Relaxed structures: I4/m Ti4O5(100) on P63/mmc Ru(10-10)

3 cells of Ti4O5(100) on 7 of Ru(10-10), with [001] along [0001]; the film is strained by +3.0% and −4.4% in the plane and +1.3% along its normal. The learned potential PET-MAD placed the film on the substrate, for up to three pairs of terminations. DFT then relaxed up to 6 Å on each side of the interface, with the rest of the substrate held and the rest of the film rigid, and the same atoms of each slab alone.

The interface (60 O, 70 Ru and 48 Ti atoms), relaxed in r2SCAN+rVV10:
178
Lattice="0 4.2669 0 -18.8941 0 0 0 0 38.4" pbc="T T F"
Ru -16.194 3.196 7.174
Ru -13.495 3.196 7.174
Ru -10.796 3.196 7.174
Ru -8.097 3.196 7.174
Ru -5.397 3.196 7.174
Ru -2.698 3.196 7.174
Ru 0.001 3.196 7.174
Ru -17.543 1.063 7.836
Ru -14.843 1.063 7.836
Ru -12.144 1.063 7.836
Ru -9.445 1.063 7.836
Ru -6.746 1.063 7.836
Ru -4.047 1.063 7.836
Ru -1.348 1.063 7.836
Ru -17.545 3.199 9.36
Ru -14.846 3.199 9.36
Ru -12.147 3.199 9.36
Ru -9.448 3.199 9.36
Ru -6.749 3.199 9.36
Ru -4.05 3.199 9.36
Ru -1.35 3.199 9.36
Ru -16.195 1.065 10.129
Ru -13.496 1.065 10.129
Ru -10.797 1.065 10.129
Ru -8.098 1.065 10.129
Ru -5.399 1.065 10.129
Ru -2.699 1.065 10.129
Ru 0 1.065 10.129
Ru -16.196 3.2 11.714
Ru -13.497 3.2 11.714
Ru -10.798 3.2 11.714
Ru -8.098 3.2 11.714
Ru -5.399 3.2 11.714
Ru -2.7 3.2 11.714
Ru -0.001 3.2 11.714
Ru -17.552 1.068 12.479
Ru -14.84 1.07 12.483
Ru -12.145 1.069 12.461
Ru -9.447 1.061 12.504
Ru -6.75 1.064 12.465
Ru -4.054 1.063 12.496
Ru -1.348 1.067 12.452
Ru -17.552 3.205 14.009
Ru -14.846 3.207 14.033
Ru -12.156 3.208 14.049
Ru -4.044 3.2 14.047
Ru -1.334 3.199 14.001
Ru -9.44 3.195 14.083
Ru -6.741 3.181 14.058
Ru -18.864 1.075 14.8
Ru -16.219 1.074 14.762
Ru -13.498 1.08 14.835
Ru -10.8 1.071 14.821
Ru -8.087 1.052 14.831
Ru -5.382 1.051 14.825
Ru -2.696 1.068 14.788
Ru -18.884 3.212 16.336
Ru -16.213 3.201 16.277
Ru -13.492 3.233 16.345
Ru -2.659 3.205 16.27
Ru -10.848 3.218 16.383
Ru -8.09 3.152 16.36
Ru -5.402 3.191 16.402
Ru -9.468 1.043 17.068
Ru -14.819 1.067 17.083
Ru -4.041 1.109 17.122
Ru -6.733 0.993 17.213
Ru -17.561 1.077 17.233
Ru -12.204 1.135 17.174
Ru -1.29 1.072 17.222
Ti -3.204 3.136 18.587
Ti -15.817 3.274 18.666
Ti -9.635 2.805 18.792
Ti -18.778 3.204 18.793
Ti -12.293 3.575 18.863
O -16.026 1.074 18.955
Ti -6.067 2.716 18.962
O -9.801 0.677 19.113
O -3.531 0.922 19.124
Ti -7.829 0.664 19.398
Ti -14.032 1.227 19.441
Ti -1.604 1.035 19.578
O -7.862 2.934 19.633
O -14.099 3.209 19.585
O -1.604 3.142 19.729
O -18.731 0.963 20.301
O -12.395 0.748 20.39
O -6.147 1.026 20.354
O -17.016 3.163 20.438
O -10.67 2.963 20.645
O -4.476 3.048 20.575
Ti -16.852 1.161 20.819
Ti -4.279 0.789 20.927
Ti -10.515 0.965 20.97
O -14.982 0.963 21.428
O -8.657 0.876 21.486
O -2.396 0.967 21.525
Ti -13.215 0.841 22.24
Ti -6.913 0.948 22.256
Ti -0.585 0.964 22.255
O -13.064 2.966 22.258
O -6.762 3.076 22.267
O -0.436 3.051 22.259
Ti -17.394 2.972 22.566
O -17.549 0.855 22.735
Ti -11.132 2.914 22.72
Ti -4.832 3.154 22.682
O -11.301 0.8 22.849
O -5.008 1.011 22.843
Ti -3.074 0.865 23.396
Ti -15.652 1.021 23.36
Ti -9.365 0.965 23.39
O -15.627 3.12 23.55
O -3.016 3.035 23.582
O -9.311 3.079 23.581
Ti -13.664 2.918 24.156
Ti -7.357 2.936 24.16
Ti -1.04 2.93 24.154
O -13.743 0.795 24.253
O -7.445 0.795 24.253
O -1.147 0.795 24.253
O -18.169 3.046 24.812
O -11.871 3.046 24.812
O -5.573 3.046 24.812
O -16.303 1.024 25.37
O -10.005 1.024 25.37
O -3.707 1.024 25.37
Ti -16.357 3.206 25.611
Ti -10.059 3.206 25.611
Ti -3.761 3.206 25.611
O -14.376 2.963 26.032
O -8.078 2.963 26.032
O -1.779 2.963 26.032
Ti -14.401 0.789 26.21
Ti -8.103 0.789 26.21
Ti -1.805 0.789 26.21
Ti -18.731 3.117 26.744
Ti -12.433 3.117 26.744
Ti -6.135 3.117 26.744
O -18.777 0.956 26.9
O -12.479 0.956 26.9
O -6.181 0.956 26.9
Ti -16.8 0.742 27.351
Ti -10.502 0.742 27.351
Ti -4.204 0.742 27.351
O -16.84 2.912 27.594
O -10.542 2.912 27.594
O -4.244 2.912 27.594
O -14.948 0.825 28.128
O -8.65 0.825 28.128
O -2.352 0.825 28.128
O -12.982 3.034 28.838
O -6.684 3.034 28.838
O -0.386 3.034 28.838
Ti -13.127 0.922 28.933
Ti -6.828 0.922 28.933
Ti -0.53 0.922 28.933
O -17.41 0.79 29.409
O -11.112 0.79 29.409
O -4.814 0.79 29.409
Ti -17.328 2.88 29.636
Ti -11.03 2.88 29.636
Ti -4.732 2.88 29.636
Ti -15.441 0.849 29.979
Ti -9.143 0.849 29.979
Ti -2.845 0.849 29.979
O -15.481 2.937 30.273
O -9.183 2.937 30.273
O -2.885 2.937 30.273
Ti -13.568 2.816 30.744
Ti -7.27 2.816 30.744
Ti -0.972 2.816 30.744
O -13.733 0.757 30.964
O -7.435 0.757 30.964
O -1.137 0.757 30.964
O -18.101 2.928 31.262
O -11.803 2.928 31.262
O -5.505 2.928 31.262

The strained slab of I4/m Ti4O5(100) alone (60 O and 48 Ti atoms), relaxed in r2SCAN+rVV10:
108
Lattice="0 4.2669 0 -18.8941 0 0 0 0 25.92" pbc="T T F"
O -16.217 1.027 6.64
O -9.919 1.027 6.64
O -3.621 1.027 6.64
Ti -16.301 3.314 7.009
Ti -10.003 3.314 7.009
Ti -3.705 3.314 7.009
O -14.303 3.105 7.295
O -8.005 3.105 7.295
O -1.707 3.105 7.295
Ti -14.5 0.931 7.646
Ti -8.202 0.931 7.646
Ti -1.904 0.931 7.646
Ti -18.852 3.096 8.173
Ti -12.555 3.096 8.174
Ti -6.256 3.096 8.174
O -18.818 1.005 8.277
O -12.52 1.005 8.276
O -6.221 1.005 8.276
Ti -16.784 0.856 8.689
Ti -10.486 0.856 8.689
Ti -4.188 0.856 8.689
O -16.874 3.011 8.925
O -10.576 3.011 8.925
O -4.278 3.011 8.925
O -14.975 0.979 9.552
O -8.677 0.979 9.552
O -2.379 0.979 9.552
O -13.044 3.212 10.132
O -6.746 3.211 10.132
O -0.448 3.212 10.132
Ti -13.138 1.115 10.291
Ti -6.84 1.115 10.291
Ti -0.542 1.115 10.291
O -17.473 0.87 10.723
O -11.175 0.87 10.723
O -4.877 0.87 10.723
Ti -17.45 2.961 10.912
Ti -11.152 2.961 10.912
Ti -4.854 2.961 10.912
Ti -15.586 1.033 11.454
Ti -9.288 1.033 11.454
Ti -2.99 1.033 11.454
O -15.556 3.135 11.618
O -9.258 3.135 11.618
O -2.959 3.135 11.618
Ti -13.587 2.886 12.081
Ti -7.289 2.886 12.081
Ti -0.991 2.886 12.081
O -13.652 0.786 12.271
O -7.354 0.786 12.271
O -1.055 0.786 12.271
O -18.078 3.037 12.83
O -11.78 3.037 12.83
O -5.482 3.037 12.83
O -16.212 1.016 13.388
O -9.913 1.016 13.388
O -3.615 1.016 13.388
Ti -16.266 3.198 13.628
Ti -9.968 3.198 13.628
Ti -3.67 3.198 13.628
O -14.284 2.954 14.049
O -7.986 2.954 14.049
O -1.688 2.954 14.049
Ti -14.31 0.78 14.228
Ti -8.012 0.78 14.228
Ti -1.714 0.78 14.228
Ti -18.64 3.109 14.762
Ti -12.341 3.109 14.762
Ti -6.043 3.109 14.762
O -18.686 0.947 14.918
O -12.388 0.947 14.918
O -6.09 0.947 14.918
Ti -16.709 0.733 15.369
Ti -10.41 0.733 15.369
Ti -4.112 0.733 15.369
O -16.749 2.903 15.612
O -10.451 2.903 15.612
O -4.153 2.903 15.612
O -14.857 0.816 16.146
O -8.559 0.816 16.146
O -2.261 0.816 16.146
O -12.89 3.025 16.856
O -6.592 3.025 16.856
O -0.294 3.025 16.856
Ti -13.035 0.913 16.951
Ti -6.737 0.913 16.951
Ti -0.439 0.913 16.951
O -17.319 0.782 17.427
O -11.021 0.782 17.427
O -4.723 0.782 17.427
Ti -17.237 2.871 17.654
Ti -10.939 2.871 17.654
Ti -4.641 2.871 17.654
Ti -15.35 0.841 17.997
Ti -9.052 0.841 17.997
Ti -2.754 0.841 17.997
O -15.39 2.928 18.291
O -9.092 2.928 18.291
O -2.794 2.928 18.291
Ti -13.477 2.808 18.762
Ti -7.179 2.808 18.762
Ti -0.881 2.808 18.762
O -13.642 0.748 18.982
O -7.344 0.748 18.982
O -1.046 0.748 18.982
O -18.01 2.92 19.28
O -11.712 2.92 19.28
O -5.414 2.92 19.28

The interface (60 O, 70 Ru and 48 Ti atoms), relaxed in r2SCAN+rVV10:
178
Lattice="0 4.2669 0 -18.8941 0 0 0 0 38.4" pbc="T T F"
Ru -16.194 3.196 7.011
Ru -13.495 3.196 7.011
Ru -10.796 3.196 7.011
Ru -8.097 3.196 7.011
Ru -5.397 3.196 7.011
Ru -2.698 3.196 7.011
Ru 0.001 3.196 7.011
Ru -17.543 1.063 7.673
Ru -14.843 1.063 7.673
Ru -12.144 1.063 7.673
Ru -9.445 1.063 7.673
Ru -6.746 1.063 7.673
Ru -4.047 1.063 7.673
Ru -1.348 1.063 7.673
Ru -17.545 3.199 9.196
Ru -14.846 3.199 9.196
Ru -12.147 3.199 9.196
Ru -9.448 3.199 9.196
Ru -6.749 3.199 9.196
Ru -4.05 3.199 9.196
Ru -1.35 3.199 9.196
Ru -16.195 1.065 9.966
Ru -13.496 1.065 9.966
Ru -10.797 1.065 9.966
Ru -8.098 1.065 9.966
Ru -5.399 1.065 9.966
Ru -2.699 1.065 9.966
Ru 0 1.065 9.966
Ru -16.196 3.2 11.55
Ru -13.497 3.2 11.55
Ru -10.798 3.2 11.55
Ru -8.098 3.2 11.55
Ru -5.399 3.2 11.55
Ru -2.7 3.2 11.55
Ru -0.001 3.2 11.55
Ru -17.547 1.065 12.349
Ru -14.854 1.066 12.289
Ru -12.151 1.065 12.333
Ru -9.45 1.066 12.293
Ru -6.747 1.066 12.304
Ru -4.046 1.066 12.316
Ru -1.351 1.066 12.295
Ru -17.537 3.201 13.926
Ru -14.838 3.195 13.885
Ru -12.153 3.199 13.893
Ru -9.428 3.199 13.853
Ru -6.759 3.2 13.852
Ru -4.035 3.201 13.898
Ru -1.358 3.197 13.882
Ru -13.468 1.064 14.634
Ru -10.814 1.065 14.607
Ru -8.07 1.067 14.61
Ru -5.414 1.068 14.629
Ru -0.002 1.065 14.646
Ru -16.191 1.063 14.665
Ru -2.683 1.067 14.672
Ru -10.762 3.199 16.127
Ru -16.197 3.195 16.2
Ru -13.488 3.195 16.227
Ru -8.079 3.2 16.179
Ru -5.437 3.207 16.159
Ru -2.709 3.197 16.203
Ru -0.04 3.201 16.222
Ru -17.575 1.071 16.917
Ru -14.808 1.055 16.946
Ru -12.135 1.067 16.942
Ru -9.404 1.058 16.932
Ru -6.773 1.074 16.885
Ru -4.101 1.071 16.905
Ru -1.404 1.06 16.993
Ti -11.267 3.156 18.504
Ti -17.682 3.133 18.62
Ti -4.859 3.155 18.591
O -17.465 1.02 19.02
O -11.326 1.04 18.993
O -4.743 1.02 18.953
Ti -15.411 0.972 19.089
Ti -2.639 0.954 19.054
Ti -9.224 1.009 19.16
O -15.858 3.132 19.521
O -3.107 3.142 19.543
O -9.568 3.14 19.564
O -7.586 1.025 20.249
O -13.919 1.024 20.305
O -1.255 1.027 20.352
O -18.299 3.214 20.631
O -5.66 3.209 20.558
O -12.005 3.215 20.657
Ti -12.073 1.135 20.831
Ti -5.721 1.147 20.779
Ti -18.295 1.136 20.857
O -10.105 0.977 21.328
O -16.393 0.966 21.4
O -3.802 0.968 21.374
Ti -3.777 3.048 21.45
Ti -16.39 3.045 21.451
Ti -10.11 3.051 21.481
Ti -1.996 1.048 22.143
Ti -14.572 1.077 22.136
Ti -8.255 1.079 22.08
O -14.491 3.178 22.225
O -8.19 3.18 22.203
O -1.882 3.16 22.229
Ti -18.786 2.983 22.649
Ti -6.195 2.974 22.602
Ti -12.506 2.97 22.653
O -12.625 0.871 22.818
O -6.322 0.873 22.766
O -0.031 0.887 22.813
O -16.996 3.123 23.417
O -10.707 3.12 23.42
O -4.409 3.117 23.406
O -15.178 1.087 24.027
O -8.865 1.077 23.995
O -2.584 1.083 24.025
Ti -15.19 3.246 24.217
Ti -8.891 3.239 24.208
Ti -2.596 3.243 24.211
O -13.198 2.996 24.634
O -6.9 2.996 24.634
O -0.602 2.996 24.634
Ti -13.249 0.842 24.82
Ti -6.951 0.842 24.82
Ti -0.653 0.842 24.82
Ti -17.591 3.171 25.344
Ti -11.293 3.171 25.344
Ti -4.995 3.171 25.344
O -17.639 1.012 25.53
O -11.341 1.012 25.53
O -5.043 1.012 25.53
Ti -15.654 0.782 25.953
Ti -9.356 0.782 25.953
Ti -3.058 0.782 25.953
O -15.715 2.961 26.192
O -9.417 2.961 26.192
O -3.119 2.961 26.192
O -13.827 0.92 26.762
O -7.529 0.92 26.762
O -1.231 0.92 26.762
O -18.238 3.118 27.359
O -11.941 3.118 27.359
O -5.642 3.118 27.359
Ti -18.302 1.032 27.517
Ti -12.005 1.032 27.517
Ti -5.706 1.032 27.517
O -16.306 0.811 27.97
O -10.008 0.811 27.97
O -3.71 0.811 27.97
Ti -16.341 2.891 28.137
Ti -10.043 2.891 28.137
Ti -3.745 2.891 28.137
Ti -14.415 0.984 28.796
Ti -8.117 0.984 28.796
Ti -1.819 0.984 28.796
O -14.43 3.127 28.785
O -8.132 3.127 28.785
O -1.834 3.127 28.785
O -18.686 0.713 29.438
O -12.388 0.713 29.438
O -6.09 0.713 29.438
Ti -18.758 2.818 29.382
Ti -12.46 2.818 29.382
Ti -6.162 2.818 29.382
O -16.937 2.9 30.047
O -10.639 2.9 30.047
O -4.341 2.9 30.047
Ti -15.148 2.854 30.602
Ti -8.85 2.854 30.602
Ti -2.552 2.854 30.602
O -15.14 0.776 30.866
O -8.842 0.776 30.866
O -2.543 0.776 30.866
Ti -13.239 0.874 31.136
Ti -6.941 0.874 31.136
Ti -0.643 0.874 31.136
O -13.238 2.965 31.385
O -6.939 2.965 31.385
O -0.641 2.965 31.385

The strained slab of I4/m Ti4O5(100) alone (60 O and 48 Ti atoms), relaxed in r2SCAN+rVV10:
108
Lattice="0 4.2669 0 -18.8941 0 0 0 0 25.92" pbc="T T F"
O -17.481 0.976 6.689
O -11.183 0.976 6.689
O -4.885 0.976 6.689
Ti -17.512 3.042 6.939
Ti -11.214 3.042 6.939
Ti -4.916 3.042 6.939
O -15.617 3.152 7.178
O -9.319 3.152 7.178
O -3.021 3.152 7.178
Ti -15.581 1.097 7.487
Ti -9.283 1.097 7.487
Ti -2.985 1.097 7.487
O -13.804 1.04 8.057
O -7.506 1.04 8.056
O -1.208 1.04 8.056
O -18.379 3.214 8.625
O -12.081 3.214 8.625
O -5.783 3.214 8.625
Ti -18.283 1.101 8.693
Ti -11.985 1.101 8.693
Ti -5.687 1.101 8.693
Ti -16.346 2.953 9.224
Ti -10.048 2.953 9.225
Ti -3.75 2.953 9.224
O -16.34 0.799 9.304
O -10.041 0.799 9.304
O -3.744 0.799 9.304
Ti -14.442 1 10.001
Ti -8.144 1 10.001
Ti -1.846 1 10
O -14.469 3.125 10.094
O -8.171 3.125 10.094
O -1.873 3.125 10.094
Ti -18.766 2.943 10.535
Ti -12.468 2.943 10.535
Ti -6.17 2.943 10.535
O -18.803 0.835 10.703
O -12.505 0.835 10.703
O -6.207 0.835 10.703
O -16.951 3.038 11.28
O -10.653 3.038 11.28
O -4.355 3.038 11.28
O -15.098 1.034 11.898
O -8.8 1.033 11.898
O -2.502 1.033 11.898
Ti -15.158 3.2 12.097
Ti -8.86 3.2 12.097
Ti -2.562 3.2 12.097
O -13.143 2.953 12.511
O -6.845 2.953 12.511
O -0.546 2.953 12.511
Ti -13.193 0.799 12.697
Ti -6.895 0.799 12.697
Ti -0.597 0.799 12.697
Ti -17.536 3.127 13.222
Ti -11.238 3.127 13.222
Ti -4.94 3.127 13.222
O -17.583 0.968 13.408
O -11.285 0.968 13.408
O -4.987 0.968 13.408
Ti -15.598 0.738 13.83
Ti -9.3 0.738 13.83
Ti -3.002 0.738 13.83
O -15.659 2.918 14.07
O -9.361 2.918 14.07
O -3.063 2.918 14.07
O -13.771 0.877 14.639
O -7.473 0.877 14.639
O -1.175 0.877 14.639
O -18.183 3.075 15.236
O -11.885 3.075 15.236
O -5.586 3.075 15.236
Ti -18.247 0.989 15.394
Ti -11.949 0.989 15.394
Ti -5.651 0.989 15.394
O -16.25 0.768 15.847
O -9.952 0.768 15.847
O -3.654 0.768 15.847
Ti -16.285 2.848 16.015
Ti -9.987 2.848 16.015
Ti -3.689 2.848 16.015
Ti -14.359 0.94 16.674
Ti -8.061 0.94 16.674
Ti -1.763 0.94 16.674
O -14.374 3.084 16.663
O -8.076 3.084 16.663
O -1.778 3.084 16.663
O -18.63 0.669 17.315
O -12.332 0.669 17.315
O -6.034 0.669 17.315
Ti -18.702 2.775 17.259
Ti -12.404 2.775 17.259
Ti -6.106 2.775 17.259
O -16.881 2.857 17.924
O -10.583 2.857 17.924
O -4.285 2.857 17.924
Ti -15.092 2.811 18.48
Ti -8.794 2.811 18.48
Ti -2.496 2.811 18.48
O -15.084 0.733 18.743
O -8.786 0.733 18.743
O -2.488 0.733 18.743
Ti -13.184 0.831 19.014
Ti -6.886 0.831 19.014
Ti -0.588 0.831 19.014
O -13.182 2.921 19.262
O -6.884 2.921 19.262
O -0.586 2.921 19.262

The interface (60 O, 70 Ru and 48 Ti atoms), relaxed in r2SCAN+rVV10:
178
Lattice="0 4.2669 0 -18.8941 0 0 0 0 38.4" pbc="T T F"
Ru -16.194 3.196 7.08
Ru -13.495 3.196 7.08
Ru -10.796 3.196 7.08
Ru -8.097 3.196 7.08
Ru -5.397 3.196 7.08
Ru -2.698 3.196 7.08
Ru 0.001 3.196 7.08
Ru -17.543 1.063 7.742
Ru -14.843 1.063 7.742
Ru -12.144 1.063 7.742
Ru -9.445 1.063 7.742
Ru -6.746 1.063 7.742
Ru -4.047 1.063 7.742
Ru -1.348 1.063 7.742
Ru -17.545 3.199 9.265
Ru -14.846 3.199 9.265
Ru -12.147 3.199 9.265
Ru -9.448 3.199 9.265
Ru -6.749 3.199 9.265
Ru -4.05 3.199 9.265
Ru -1.35 3.199 9.265
Ru -16.195 1.065 10.035
Ru -13.496 1.065 10.035
Ru -10.797 1.065 10.035
Ru -8.098 1.065 10.035
Ru -5.399 1.065 10.035
Ru -2.699 1.065 10.035
Ru 0 1.065 10.035
Ru -16.196 3.2 11.62
Ru -13.497 3.2 11.62
Ru -10.798 3.2 11.62
Ru -8.098 3.2 11.62
Ru -5.399 3.2 11.62
Ru -2.7 3.2 11.62
Ru -0.001 3.2 11.62
Ru -17.55 1.077 12.416
Ru -14.848 1.068 12.363
Ru -12.149 1.063 12.373
Ru -9.445 1.059 12.373
Ru -6.746 1.062 12.371
Ru -4.051 1.07 12.41
Ru -1.353 1.072 12.378
Ru -14.828 3.215 13.934
Ru -12.164 3.18 13.92
Ru -9.428 3.202 13.937
Ru -6.745 3.178 13.934
Ru -17.555 3.219 13.989
Ru -4.053 3.211 13.984
Ru -1.344 3.221 13.988
Ru -10.825 1.04 14.662
Ru -8.074 1.033 14.709
Ru -18.865 1.093 14.733
Ru -16.203 1.084 14.683
Ru -13.481 1.053 14.669
Ru -5.407 1.06 14.723
Ru -2.695 1.078 14.739
Ru -16.169 3.234 16.222
Ru -13.49 3.178 16.225
Ru -10.802 3.152 16.163
Ru -8.08 3.172 16.23
Ru -5.415 3.168 16.232
Ru -2.72 3.233 16.264
Ru -0.04 3.255 16.383
Ru -9.436 1.089 16.927
Ru -12.176 0.976 17.038
Ru -17.502 1.133 16.985
Ru -14.824 1.127 17.041
Ru -4.079 1.09 17.007
Ru -1.391 1.128 17.028
Ru -6.784 0.976 17.091
Ti -16.809 3.458 18.594
Ti -10.488 3.475 18.561
O -18.744 3.454 18.7
Ti -4.334 3.564 18.749
O -6.257 3.974 18.742
O -12.369 3.868 18.768
O -16.938 1.341 19.238
Ti -8.583 1.392 19.192
O -4.23 1.448 19.211
Ti -2.234 1.404 19.154
Ti -14.937 1.334 19.274
O -10.537 1.546 19.44
O -15.086 3.474 19.632
O -2.489 3.537 19.57
O -8.788 3.551 19.604
Ti -13.261 3.541 20.348
Ti -0.685 3.522 20.309
Ti -7.009 3.568 20.375
O -13.278 1.437 20.52
O -0.705 1.394 20.507
O -7.01 1.481 20.553
Ti -11.245 1.325 21.133
Ti -17.563 1.382 21.138
Ti -4.953 1.415 21.141
O -5.064 3.553 21.099
O -17.71 3.513 21.2
O -11.424 3.546 21.292
O -15.79 1.413 21.781
O -3.195 1.411 21.821
O -9.506 1.388 21.895
O -13.864 3.597 22.355
O -7.557 3.617 22.369
O -1.262 3.572 22.359
Ti -14.045 1.519 22.547
Ti -7.715 1.542 22.57
Ti -1.44 1.487 22.55
O -18.355 1.335 23.035
O -5.752 1.339 23.047
O -12.039 1.375 23.037
Ti -5.639 3.436 23.15
Ti -18.266 3.435 23.195
Ti -11.992 3.454 23.247
Ti -16.421 1.482 23.717
Ti -3.84 1.495 23.739
Ti -10.123 1.509 23.788
O -16.394 3.584 23.902
O -10.098 3.606 23.923
O -3.791 3.592 23.899
Ti -14.448 3.331 24.328
Ti -8.15 3.331 24.328
Ti -1.852 3.331 24.328
O -14.509 1.244 24.567
O -8.211 1.244 24.567
O -1.913 1.244 24.567
O -12.637 3.495 25.125
O -6.339 3.495 25.125
O -0.041 3.495 25.125
O -17.069 1.473 25.683
O -10.771 1.473 25.683
O -4.473 1.473 25.683
Ti -17.123 3.655 25.924
Ti -10.825 3.655 25.924
Ti -4.527 3.655 25.924
O -15.122 3.403 26.357
O -8.824 3.403 26.357
O -2.526 3.403 26.357
Ti -15.167 1.24 26.528
Ti -8.869 1.24 26.528
Ti -2.571 1.24 26.528
Ti -13.2 3.563 27.07
Ti -6.902 3.563 27.07
Ti -0.604 3.563 27.07
O -13.241 1.4 27.222
O -6.942 1.4 27.222
O -0.644 1.4 27.222
Ti -17.555 1.174 27.688
Ti -11.256 1.174 27.688
Ti -4.958 1.174 27.688
O -17.6 3.342 27.87
O -11.302 3.342 27.87
O -5.004 3.342 27.87
O -15.689 1.274 28.458
O -9.391 1.274 28.458
O -3.093 1.274 28.458
O -13.79 3.529 29.067
O -7.492 3.529 29.067
O -1.194 3.529 29.067
Ti -13.831 1.413 29.28
Ti -7.533 1.413 29.28
Ti -1.235 1.413 29.28
O -18.139 1.23 29.764
O -11.84 1.23 29.764
O -5.542 1.23 29.764
Ti -18.119 3.351 29.807
Ti -11.821 3.351 29.807
Ti -5.523 3.351 29.807
Ti -16.168 1.322 30.317
Ti -9.87 1.322 30.317
Ti -3.572 1.322 30.317
O -16.359 3.398 30.662
O -10.061 3.398 30.662
O -3.763 3.398 30.662
Ti -14.381 3.228 30.975
Ti -8.083 3.228 30.975
Ti -1.785 3.228 30.975
O -14.448 1.183 31.322
O -8.15 1.183 31.322
O -1.852 1.183 31.322

The strained slab of I4/m Ti4O5(100) alone (60 O and 48 Ti atoms), relaxed in r2SCAN+rVV10:
108
Lattice="0 4.2669 0 -18.8941 0 0 0 0 25.92" pbc="T T F"
O -18.876 3.486 6.671
O -12.578 3.486 6.671
O -6.28 3.486 6.671
O -16.939 1.32 7.005
O -10.641 1.32 7.005
O -4.343 1.32 7.005
Ti -17.107 3.325 7.22
Ti -10.809 3.325 7.219
Ti -4.511 3.325 7.22
O -15.203 3.535 7.634
O -8.905 3.534 7.634
O -2.607 3.535 7.633
Ti -15.219 1.477 7.951
Ti -8.921 1.476 7.951
Ti -2.622 1.477 7.951
Ti -13.371 3.452 8.288
Ti -7.073 3.454 8.288
Ti -0.775 3.453 8.288
O -13.257 1.381 8.539
O -6.959 1.381 8.539
O -0.661 1.381 8.539
Ti -17.57 1.489 9.002
Ti -11.272 1.489 9.002
Ti -4.974 1.489 9.002
O -17.719 3.594 9.115
O -11.421 3.594 9.115
O -5.123 3.595 9.115
O -15.766 1.397 9.806
O -9.468 1.397 9.806
O -3.17 1.397 9.806
O -13.862 3.597 10.315
O -7.564 3.597 10.315
O -1.266 3.597 10.315
Ti -13.918 1.493 10.545
Ti -7.62 1.494 10.545
Ti -1.322 1.493 10.545
O -18.267 1.315 11.008
O -11.969 1.316 11.008
O -5.671 1.316 11.008
Ti -18.27 3.395 11.174
Ti -11.972 3.396 11.174
Ti -5.674 3.395 11.174
Ti -16.381 1.473 11.711
Ti -10.083 1.473 11.711
Ti -3.785 1.473 11.711
O -16.364 3.577 11.867
O -10.066 3.578 11.867
O -3.768 3.577 11.867
Ti -14.391 3.308 12.286
Ti -8.093 3.308 12.286
Ti -1.795 3.308 12.286
O -14.451 1.22 12.525
O -8.153 1.22 12.525
O -1.855 1.22 12.525
O -18.878 3.472 13.084
O -12.58 3.472 13.084
O -6.282 3.472 13.084
O -17.011 1.45 13.641
O -10.713 1.45 13.641
O -4.415 1.45 13.641
Ti -17.066 3.632 13.882
Ti -10.768 3.632 13.882
Ti -4.47 3.632 13.882
O -15.064 3.379 14.315
O -8.766 3.379 14.315
O -2.468 3.379 14.315
Ti -15.11 1.217 14.486
Ti -8.812 1.217 14.486
Ti -2.514 1.217 14.486
Ti -13.143 3.54 15.028
Ti -6.845 3.54 15.028
Ti -0.547 3.54 15.028
O -13.183 1.377 15.181
O -6.885 1.377 15.181
O -0.587 1.377 15.181
Ti -17.497 1.151 15.646
Ti -11.199 1.151 15.646
Ti -4.901 1.151 15.646
O -17.543 3.318 15.828
O -11.245 3.318 15.828
O -4.947 3.318 15.828
O -15.631 1.25 16.416
O -9.333 1.25 16.416
O -3.035 1.25 16.416
O -13.732 3.506 17.026
O -7.434 3.506 17.026
O -1.136 3.506 17.026
Ti -13.774 1.389 17.238
Ti -7.476 1.389 17.238
Ti -1.178 1.389 17.238
O -18.081 1.206 17.722
O -11.783 1.206 17.722
O -5.485 1.206 17.722
Ti -18.062 3.328 17.765
Ti -11.764 3.328 17.765
Ti -5.466 3.328 17.765
Ti -16.111 1.298 18.275
Ti -9.813 1.298 18.275
Ti -3.515 1.298 18.275
O -16.302 3.374 18.62
O -10.004 3.374 18.62
O -3.706 3.374 18.62
Ti -14.323 3.204 18.933
Ti -8.025 3.204 18.933
Ti -1.727 3.204 18.933
O -14.391 1.16 19.28
O -8.093 1.16 19.28
O -1.795 1.16 19.28
